Trigonal Mo7Rh6 from first principles

This crystal was built from Ta7Rh6 (R-3m; itself a constructed crystal) by replacing Ta by Mo.

The geometry is from r2SCAN (VASP, 450 eV cutoff) under symmetry constraints. Values from the machine-learned potential MACE-MPA-0 follow a separate relaxation.

Computing times, on virtual CPUs of a shared Intel Xeon server
Method | k-points | One run
r2SCAN (VASP) | 7×7×7 | not given
r2SCAN (GPAW) | 7×7×7 | 30 min on 8 CPUs
MACE-MPA-0 | n/a | under 1 s on 1 CPU
One run is the wall time to compute the 13-atom cell from scratch, at fixed geometry with those k-points, plus any analysis of its bands, orbitals and charges, which differs between methods.

The density of states is a broadened average over interpolated bands, and can be 20% or more from the value at the Fermi level itself.

data_Mo7Rh6
_symmetry_space_group_name_H-M 'R-3m'
_symmetry_Int_Tables_number 166
_cell_length_a 5.057
_cell_length_b 5.057
_cell_length_c 26.49
_cell_angle_alpha 90
_cell_angle_beta 90
_cell_angle_gamma 120
loop_
_atom_site_label
_atom_site_fract_x
_atom_site_fract_y
_atom_site_fract_z
Rh1 0.3381 0.169 0.0791
Mo1 0 0 0
Mo2 0 0 0.1631
Mo3 0 0 0.3515
Mo4 0 0 0.4534

Method | Formation energy (eV/atom) | Volume per atom (Å³) | Density of states within 0.4 eV of E_F (states/eV per atom)
r2SCAN | 0.019 | 15.04 | 0.86
MACE-MPA-0 | 0.047 | 15.04 | n/a

It has no band gap in r2SCAN, and the states at the Fermi level are mainly Mo d and Rh d.

At 0 K, MACE-MPA-0 finds it unstable, with imaginary vibration at the zone centre (down to 32i cm⁻¹).